Relaxed structures from a DFT study of randomly placed Zr atoms on Si sites in ZrSi (Cmcm); 6.2 per 100 lattice sites, or 12% of the Si sites

They can include metastable forms, forms that only their symmetry keeps from distorting, and reference structures, such as a clean host or a free molecule. Many lattices were held, and may come from another functional. Learned potentials proposed many of the starting structures, and made any amorphous part.

A periodic cell (84 Si and 108 Zr atoms), relaxed in PBEsol with the lattice free:
192
Lattice="12.9573 -4.9801 0.0424 -0.0244 0.0613 -15.5377 5.5932 15.0473 -0.0516" pbc="T T T"
Zr 7.411 8.933 -15.134
Zr 9.115 3.602 -14.761
Zr 3.577 8.875 -14.771
Zr 12.922 3.685 -14.696
Zr 11.118 8.701 -14.728
Si 5.534 10.918 -14.673
Si 9.319 10.885 -14.681
Zr 7.351 -1.363 -14.555
Si 12.904 0.847 -14.632
Zr 1.876 3.642 -14.602
Si 10.891 5.888 -14.604
Si 14.703 5.987 -14.613
Zr 14.787 8.731 -14.595
Si 12.919 10.931 -14.588
Zr 5.59 13.693 -14.579
Si 11.122 -4.105 -14.508
Zr 11.083 -1.361 -14.545
Si 9.209 0.842 -14.535
Si 1.92 0.869 -14.531
Si 5.552 0.854 -14.501
Zr 5.558 3.613 -14.511
Zr 3.824 -1.377 -14.383
Zr 3.944 6.104 -14.379
Zr 7.362 6.172 -14.376
Zr 5.788 8.896 -12.89
Zr 14.595 1.59 -12.791
Zr 9.066 9.031 -12.758
Zr 7.458 11.573 -12.767
Si 1.926 -0.689 -12.659
Si 14.693 4.379 -12.729
Zr 12.813 6.59 -12.715
Zr 16.632 6.552 -12.718
Si 12.867 9.334 -12.679
Si 16.667 9.329 -12.724
Zr 14.82 11.539 -12.672
Zr 13 -3.475 -12.615
Si 9.215 -0.769 -12.602
Si 13.001 -0.739 -12.619
Zr 11.129 1.294 -12.581
Zr 3.735 1.465 -12.551
Zr 10.97 4.056 -12.622
Si 3.67 4.176 -12.562
Zr 11.078 11.568 -12.643
Si 5.583 -0.729 -12.525
Zr 7.432 1.45 -12.549
Si 7.524 4.171 -12.541
Zr 9.347 6.297 -12.268
Zr 5.649 6.136 -12.147
Zr 5.674 13.576 -11.055
Si 14.643 5.862 -10.867
Si 5.643 10.723 -10.891
Zr 14.824 8.638 -10.847
Zr 3.684 8.769 -10.83
Si 12.953 10.852 -10.759
Si 11.186 -4.228 -10.742
Zr 11.138 -1.402 -10.687
Si 1.85 0.765 -10.672
Zr 3.371 6.007 -10.659
Si 9.243 10.808 -10.702
Zr 9.258 13.626 -10.674
Zr 7.395 -1.429 -10.644
Si 5.546 0.796 -10.622
Si 9.269 0.775 -10.634
Si 13.076 0.789 -10.625
Zr 1.818 3.498 -10.615
Zr 5.546 3.536 -10.573
Zr 13.019 3.551 -10.633
Si 11.219 5.779 -10.559
Zr 11.138 8.624 -10.607
Zr 9.232 3.527 -10.406
Si 7.485 5.705 -10.415
Zr 7.421 8.543 -10.449
Zr 16.52 6.311 -9.15
Zr 9.378 -3.517 -8.987
Si 14.845 4.219 -8.808
Zr 17.235 9.006 -8.832
Si 13.055 9.301 -8.821
Zr 7.344 11.54 -8.792
Zr 11.153 11.515 -8.778
Si 7.245 14.272 -8.77
Zr 12.955 -3.442 -8.672
Si 5.513 -0.754 -8.727
Si 9.28 -0.752 -8.729
Zr 3.652 1.454 -8.706
Zr 7.403 1.454 -8.697
Zr 11.133 1.474 -8.715
Si 3.666 4.246 -8.669
Si 11.169 4.27 -8.677
Zr 13.039 6.491 -8.733
Si 5.514 9.302 -8.729
Si 9.282 9.312 -8.704
Si 12.911 -0.728 -8.642
Si 7.361 4.206 -8.603
Zr 5.535 6.468 -8.638
Zr 9.317 6.52 -8.647
Zr 14.688 1.46 -8.46
Zr 15.12 8.427 -7.2
Zr 13.094 3.569 -6.935
Zr 11.156 8.64 -6.891
Zr 5.074 11.17 -6.886
Si 10.968 -4.175 -6.789
Zr 3.662 -1.365 -6.801
Zr 7.374 -1.282 -6.813
Si 9.265 0.825 -6.783
Si 5.528 0.851 -6.793
Zr 9.243 3.6 -6.829
Si 11.164 5.838 -6.827
Si 14.969 5.763 -6.835
Si 7.414 5.864 -6.766
Zr 3.668 8.506 -6.807
Zr 7.384 8.655 -6.789
Si 9.268 10.888 -6.846
Zr 13.474 10.987 -6.792
Zr 11.038 -1.424 -6.711
Si 1.858 0.845 -6.746
Si 12.876 0.776 -6.674
Zr 1.814 3.58 -6.737
Zr 5.536 3.597 -6.734
Si 3.682 5.772 -6.74
Zr 5.63 13.861 -6.475
Zr 13.469 9.176 -4.993
Si 5.597 -0.683 -4.897
Zr 11.259 4.069 -4.864
Si 7.456 4.304 -4.868
Zr 12.948 6.42 -4.883
Zr 5.541 6.513 -4.88
Zr 9.305 6.539 -4.901
Si 5.493 9.344 -4.938
Si 9.345 9.313 -4.947
Zr 7.411 11.546 -4.912
Zr 11.169 11.573 -4.919
Zr 12.918 -3.506 -4.773
Si 12.943 -0.769 -4.768
Si 1.931 -0.677 -4.764
Si 9.184 -0.687 -4.801
Zr 11.056 1.327 -4.777
Zr 3.724 1.533 -4.846
Zr 7.409 1.525 -4.849
Zr 14.748 1.493 -4.799
Si 3.684 4.28 -4.834
Si 14.727 4.274 -4.824
Si 16.479 9.353 -4.768
Zr 16.464 6.587 -4.609
Zr 9.405 -3.331 -4.449
Zr 3.844 -1.404 -3.091
Zr 7.416 8.657 -3.069
Si 9.318 10.882 -3.055
Zr 5.561 3.626 -2.962
Si 3.674 5.846 -2.964
Si 7.425 5.862 -3.011
Zr 3.629 8.617 -3.001
Zr 11.209 8.652 -3.02
Si 5.517 10.877 -3.017
Zr 5.545 13.66 -3.007
Si 5.566 0.849 -2.925
Si 9.204 0.833 -2.856
Si 12.941 0.815 -2.856
Si 1.885 0.859 -2.903
Zr 1.865 3.616 -2.903
Si 11.102 5.844 -2.92
Si 12.996 10.87 -2.914
Zr 7.369 -1.369 -2.842
Zr 11.087 -1.375 -2.826
Zr 9.191 3.615 -2.847
Si 14.695 5.854 -2.831
Si 11.187 -4.162 -2.713
Zr 12.99 3.58 -2.739
Zr 14.907 8.656 -2.643
Zr 5.57 6.583 -1.221
Si 9.409 9.348 -1.212
Si 5.447 9.363 -1.187
Zr 9.247 6.572 -1.142
Zr 7.418 11.397 -1.136
Zr 7.368 1.514 -0.952
Zr 14.805 1.529 -0.974
Zr 3.736 1.55 -0.965
Si 11.054 4.333 -0.992
Si 14.78 4.34 -0.989
Si 3.744 4.364 -0.969
Si 7.332 4.39 -0.986
Zr 16.629 6.576 -0.985
Si 12.958 9.36 -0.978
Zr 11.134 11.584 -1.044
Zr 7.667 14.111 -1.026
Zr 9.258 -3.488 -0.864
Zr 13.047 -3.481 -0.87
Si 5.467 -0.699 -0.946
Si 9.222 -0.729 -0.917
Si 12.979 -0.743 -0.945
Zr 11.069 1.507 -0.947
Zr 12.874 6.567 -0.94
Si 16.796 9.341 -0.89

A periodic cell (84 Si and 108 Zr atoms), relaxed in PBEsol with the lattice free:
192
Lattice="-12.967 4.9673 0.0009 -3.7597 -10.0834 -11.6353 -3.7455 -10.0413 11.5932" pbc="T T T"
Si -5.692 -9.454 -10.785
Zr -13.024 -6.578 -10.635
Zr -9.253 -6.806 -10.229
Zr -3.91 -8.586 -9.104
Si -5.621 -10.923 -8.865
Si -14.868 -5.826 -8.837
Zr -7.473 -8.857 -8.733
Zr -7.072 -6.011 -8.714
Zr -11.238 -8.685 -8.638
Si -11.222 -5.855 -8.642
Zr -16.682 -6.738 -7.167
Si -16.764 -9.433 -6.874
Si -5.388 -9.342 -6.855
Zr -15.431 -4.099 -6.859
Zr -7.384 -11.543 -6.833
Zr -11.225 -11.351 -6.779
Si -13.151 -9.252 -6.801
Si -9.263 -9.274 -6.78
Zr -13.135 -6.498 -6.791
Si -11.252 -4.248 -6.776
Zr -9.292 -6.507 -6.733
Si -7.376 -4.311 -6.691
Zr -14.807 -1.347 -6.75
Zr -5.389 -6.563 -6.547
Si -11.201 -5.804 -4.979
Zr -5.649 -13.8 -4.948
Zr -8.995 -13.556 -4.877
Si -16.74 -10.934 -4.909
Si -13.114 -10.82 -4.911
Si -9.232 -10.793 -4.897
Zr -15.034 -8.617 -4.91
Zr -11.197 -8.602 -4.929
Zr -7.342 -8.627 -4.874
Si -15.087 -5.826 -4.88
Zr -13.115 -3.599 -4.871
Zr -9.316 -3.596 -4.86
Zr -5.03 -11.03 -4.831
Si -7.407 -5.838 -4.815
Si -3.655 -5.73 -4.753
Zr -5.572 -3.594 -4.79
Si -12.983 -0.808 -4.804
Zr -3.742 -8.425 -4.474
Zr -12.991 -6.507 -3.225
Zr -9.179 -16.411 -3.085
Zr -11.009 -14.236 -3.137
Zr -9.45 -6.495 -3.121
Zr -18.57 -11.605 -2.968
Zr -14.919 -11.55 -2.99
Zr -11.203 -11.363 -3.04
Si -13.163 -9.257 -3.039
Si -9.276 -9.271 -2.991
Si -11.205 -4.263 -2.982
Si -7.393 -14.295 -2.886
Zr -7.448 -11.53 -2.894
Si -16.792 -9.381 -2.945
Zr -5.554 -6.506 -2.894
Si -7.48 -4.299 -2.912
Si -3.727 -4.266 -2.857
Zr -11.153 -1.497 -2.902
Zr -7.452 -1.508 -2.912
Zr -3.752 -1.549 -2.901
Si -12.995 0.747 -2.891
Si -5.563 -9.373 -2.842
Si -14.782 -4.334 -2.782
Zr -14.814 -1.5 -2.844
Zr -16.534 -6.588 -2.556
Zr -12.934 -13.433 -1.364
Zr -11.32 -8.533 -1.268
Zr -16.761 -13.689 -1.107
Zr -7.396 -8.849 -1.051
Zr -7.494 -18.684 -1.041
Zr -14.577 -16.091 -0.96
Zr -11.316 -16.003 -0.993
Si -7.404 -15.85 -1.041
Si -16.765 -10.938 -1.008
Si -13.017 -10.761 -1.046
Si -9.374 -10.831 -1.04
Zr -14.971 -8.828 -0.984
Zr -7.693 -6.106 -0.964
Si -3.751 -5.865 -0.954
Si -11.263 -5.804 -1.004
Zr -9.347 -3.606 -0.983
Zr -5.641 -3.647 -0.981
Zr -1.876 -3.604 -0.969
Si -9.301 -0.855 -0.969
Si -12.976 -0.801 -0.965
Si -1.909 -0.847 -1.025
Zr -7.406 1.241 -0.999
Zr -11.118 1.401 -0.98
Zr -5.6 -13.655 -0.948
Zr -9.264 -13.602 -0.885
Si -5.58 -10.911 -0.889
Zr -3.708 -8.644 -0.88
Zr -14.325 -6.134 -0.858
Zr -12.959 -3.523 -0.929
Si -5.632 -0.92 -0.949
Zr -9.174 -16.673 0.729
Si -18.554 -14.364 0.829
Zr -14.419 -14.291 0.862
Zr -18.581 -11.572 0.948
Zr -11.222 -11.515 0.944
Zr -14.852 -11.436 0.937
Si -12.905 -9.262 0.948
Zr -9.531 -9.03 0.899
Si -3.726 -4.309 0.9
Zr -14.826 -1.524 0.946
Si -12.978 0.725 0.925
Zr -12.964 3.489 0.853
Si -7.467 -14.315 0.972
Si -11.367 -14.22 0.992
Zr -7.53 -11.526 0.964
Si -16.759 -9.332 0.994
Si -5.633 -9.329 0.983
Zr -16.706 -6.556 1.032
Zr -5.571 -6.536 1.009
Si -14.818 -4.316 1.008
Si -7.464 -4.302 0.957
Si -11.187 -4.219 1.021
Zr -3.769 -1.556 0.951
Zr -11.137 -1.486 0.964
Zr -7.488 -1.543 1.002
Si -9.277 0.729 0.962
Si -5.731 0.577 1.101
Zr -9.446 -6.282 1.184
Zr -12.842 -6.505 1.277
Zr -16.768 -13.649 2.835
Si -3.704 -5.857 2.841
Zr -5.508 -3.623 2.76
Zr -1.871 -3.623 2.812
Zr -11.153 1.423 2.832
Si -7.573 -15.862 2.88
Zr -9.335 -13.581 2.914
Zr -5.648 -13.64 2.909
Si -16.734 -10.863 2.884
Si -5.627 -10.883 2.891
Si -13.029 -10.817 2.934
Si -9.388 -10.822 2.883
Zr -14.873 -8.626 2.895
Zr -7.453 -8.627 2.919
Zr -3.75 -8.622 2.87
Si -7.416 -5.777 2.93
Zr -9.326 -3.572 2.906
Si -12.977 -0.848 2.857
Si -9.317 -0.791 2.906
Si -14.886 -5.846 2.954
Zr -13.029 -3.596 2.956
Si -5.585 -0.899 2.957
Zr -11.281 -8.574 3.107
Si -11.168 -5.764 3.068
Zr -12.977 -13.577 3.156
Si -3.725 -4.295 4.715
Zr -14.912 -11.518 4.844
Zr -7.492 -11.54 4.801
Si -16.719 -9.282 4.836
Si -9.382 -9.343 4.785
Si -5.587 -9.331 4.771
Zr -5.539 -6.574 4.759
Zr -16.737 -6.542 4.85
Zr -9.293 -6.54 4.797
Si -14.898 -4.303 4.839
Zr -14.823 -1.547 4.764
Zr -11.149 -1.487 4.809
Si -7.488 -14.286 4.861
Zr -11.214 -11.544 4.873
Si -13.092 -9.307 4.898
Zr -13.058 -6.529 4.869
Si -11.176 -4.236 4.852
Zr -7.248 -4.045 4.938
Zr -7.547 -8.71 6.49
Si -7.411 -6.01 6.646
Si -9.343 -10.889 6.741
Zr -3.774 -8.611 6.72
Si -11.194 -5.842 6.694
Si -3.646 -5.837 6.66
Zr -13.047 -3.615 6.736
Zr -9.405 -3.566 6.712
Zr -5.612 -13.596 6.771
Si -13.06 -10.873 6.779
Si -5.643 -10.804 6.775
Zr -11.174 -8.659 6.781
Zr -14.901 -8.613 6.79
Si -14.904 -5.859 6.768
Zr -9.283 -6.626 8.382
Zr -13.02 -6.527 8.634
Si -11.174 -4.304 8.619
Si -9.197 -9.362 8.655
Si -13.042 -9.324 8.692
Zr -6.02 -8.985 8.747
Zr -16.748 -6.525 8.691
Si -14.896 -4.296 8.655
Si -14.812 -5.86 10.58
Zr -7.748 -8.754 10.927

A periodic cell (84 Si and 108 Zr atoms), relaxed in PBEsol with the lattice free:
192
Lattice="-1.9251 15.0639 -0.0148 -0.0211 0.0122 -15.5433 -14.7832 0.0783 -0.0215" pbc="T T T"
Zr -11.259 8.83 -14.997
Zr -9.376 3.478 -14.93
Zr -7.63 8.524 -14.835
Si -9.22 10.818 -14.767
Si -7.637 5.763 -14.691
Si -9.276 0.75 -14.569
Si -5.52 0.796 -14.593
Zr -5.58 3.57 -14.626
Si -3.718 5.745 -14.556
Si -14.763 5.897 -14.575
Zr -10.69 6.096 -14.586
Si -13.07 10.861 -14.649
Zr -9.258 13.665 -14.577
Zr -5.598 13.691 -14.583
Si -1.848 0.817 -14.524
Si -12.964 0.882 -14.513
Zr -1.845 3.576 -14.543
Zr -12.925 3.679 -14.547
Zr -14.849 8.674 -14.546
Si -5.711 10.909 -14.494
Si -1.898 10.79 -14.4
Zr -13.128 13.697 -14.423
Zr -2.016 13.615 -14.292
Zr -3.633 8.512 -14.249
Zr -11.053 11.696 -13.081
Zr -7.812 4.036 -12.664
Zr -5.663 6.243 -12.706
Zr -9.643 9.145 -12.669
Si -12.774 9.316 -12.706
Zr -7.336 1.329 -12.647
Zr -11.059 1.53 -12.594
Zr -3.721 1.469 -12.621
Zr -14.822 1.585 -12.6
Si -3.714 4.209 -12.638
Si -14.784 4.344 -12.643
Si -10.947 4.272 -12.633
Zr -12.881 6.534 -12.634
Zr -1.854 6.474 -12.62
Zr -5.928 9.044 -12.645
Zr -7.565 11.54 -12.569
Zr -14.785 11.596 -12.594
Si -7.463 14.271 -12.632
Si -3.861 14.322 -12.559
Si -14.913 14.426 -12.563
Si -11.19 14.368 -12.617
Si -1.828 9.266 -12.502
Zr -3.796 11.521 -12.531
Zr -9.088 6.467 -12.296
Zr -12.458 11.094 -10.75
Si -9.21 0.828 -10.681
Si -5.54 0.771 -10.691
Si -1.89 0.815 -10.677
Si -12.975 0.924 -10.686
Zr -5.527 3.537 -10.681
Zr -12.969 3.648 -10.716
Zr -1.86 3.581 -10.693
Si -11.159 5.752 -10.657
Si -3.707 5.801 -10.739
Si -14.793 5.911 -10.742
Zr -14.72 8.686 -10.716
Si -5.68 10.823 -10.667
Si -1.857 10.861 -10.671
Zr -9.379 13.647 -10.676
Zr -5.662 13.617 -10.67
Zr -1.97 13.639 -10.676
Zr -13.075 13.862 -10.673
Si -7.308 5.7 -10.607
Zr -3.73 8.599 -10.647
Si -9.533 10.884 -10.617
Zr -9.35 3.556 -10.418
Zr -7.59 8.631 -10.418
Zr -11.168 8.492 -10.327
Zr -9.249 6.524 -8.901
Zr -11.103 1.536 -8.772
Zr -7.373 1.48 -8.756
Zr -3.723 1.495 -8.765
Zr -14.835 1.588 -8.788
Si -14.814 4.348 -8.786
Si -3.723 4.263 -8.774
Zr -5.477 6.523 -8.84
Zr -1.869 6.486 -8.765
Zr -13.053 6.57 -8.812
Si -1.865 9.273 -8.799
Zr -3.761 11.544 -8.815
Zr -14.817 11.633 -8.81
Si -7.493 14.326 -8.779
Si -3.818 14.325 -8.788
Si -14.937 14.416 -8.811
Si -11.171 14.375 -8.752
Si -7.35 4.234 -8.71
Si -11.196 4.318 -8.7
Si -5.595 9.328 -8.745
Si -13.017 9.446 -8.693
Zr -7.497 11.564 -8.729
Si -9.322 9.416 -8.569
Zr -11.077 11.621 -8.404
Zr -13.119 13.712 -6.976
Si -1.891 0.844 -6.866
Si -12.964 0.92 -6.887
Zr -3.736 8.612 -6.892
Zr -14.872 8.658 -6.867
Si -5.594 10.893 -6.901
Si -1.882 10.855 -6.938
Zr -9.265 13.687 -6.855
Zr -5.646 13.654 -6.881
Zr -1.965 13.665 -6.902
Si -9.25 0.834 -6.836
Si -5.548 0.819 -6.819
Zr -9.264 3.646 -6.783
Zr -5.538 3.562 -6.787
Zr -1.881 3.599 -6.844
Zr -12.998 3.655 -6.806
Si -3.753 5.806 -6.839
Si -14.8 5.878 -6.835
Zr -7.449 6.03 -6.788
Zr -11.024 6.124 -6.795
Zr -7.423 8.798 -6.77
Si -13.094 10.918 -6.764
Zr -11.163 8.872 -6.679
Si -9.211 10.93 -6.664
Zr -3.765 11.597 -5.151
Zr -14.837 1.588 -4.961
Si -5.523 9.366 -4.96
Si -1.905 9.35 -4.97
Zr -14.914 11.637 -4.981
Si -3.859 14.386 -5.02
Si -14.871 14.461 -5.048
Zr -7.384 1.491 -4.871
Zr -3.704 1.513 -4.898
Zr -11.116 1.569 -4.915
Si -14.851 4.348 -4.887
Si -11.149 4.329 -4.859
Si -3.685 4.263 -4.875
Zr -1.892 6.479 -4.923
Si -13.153 9.313 -4.873
Si -7.429 14.339 -4.894
Si -7.372 4.245 -4.836
Zr -13.088 6.549 -4.796
Zr -5.455 6.503 -4.805
Si -9.213 9.297 -4.818
Zr -11.175 11.362 -4.804
Zr -7.33 11.56 -4.85
Zr -11.28 14.148 -4.813
Zr -9.233 6.514 -4.628
Zr -2.034 13.834 -3.269
Zr -3.664 8.453 -3.203
Si -1.862 0.846 -2.953
Si -13.007 0.89 -2.993
Zr -9.285 3.628 -2.966
Zr -13.026 3.651 -2.96
Si -11.218 5.842 -2.961
Si -7.281 5.768 -2.968
Zr -11.208 8.639 -3.013
Zr -7.284 8.628 -2.996
Si -13.193 10.826 -2.985
Si -9.196 10.883 -2.991
Si -5.31 10.876 -2.966
Zr -13.325 13.611 -3.024
Si -5.499 0.805 -2.922
Si -9.253 0.927 -2.94
Zr -5.494 3.547 -2.94
Zr -1.861 3.569 -2.918
Si -3.664 5.739 -2.892
Si -14.887 5.884 -2.911
Zr -15.008 8.622 -2.943
Zr -2.184 11.027 -2.881
Zr -9.144 13.64 -2.948
Zr -5.505 13.682 -2.933
Zr -9.184 6.509 -1.309
Si -9.224 9.309 -1.208
Zr -11.197 11.36 -1.152
Si -7.387 4.216 -1.081
Si -11.19 4.349 -1.055
Si -13.161 9.276 -1.12
Zr -7.325 11.544 -1.098
Zr -11.323 14.127 -1.103
Zr -11.159 1.508 -1.007
Zr -7.376 1.46 -0.988
Zr -3.643 1.464 -0.962
Zr -14.787 1.626 -0.969
Si -3.674 4.199 -0.957
Si -14.797 4.345 -0.971
Zr -5.568 6.322 -0.972
Zr -12.999 6.553 -1.036
Zr -15.147 14.176 -0.995
Si -7.405 14.305 -0.992
Si -3.585 14.359 -0.971
Zr -1.907 6.46 -0.919
Zr -5.197 9.148 -0.901
Si -2.105 9.228 -0.885
Zr -14.894 11.376 -0.894
Zr -3.762 11.668 -0.622
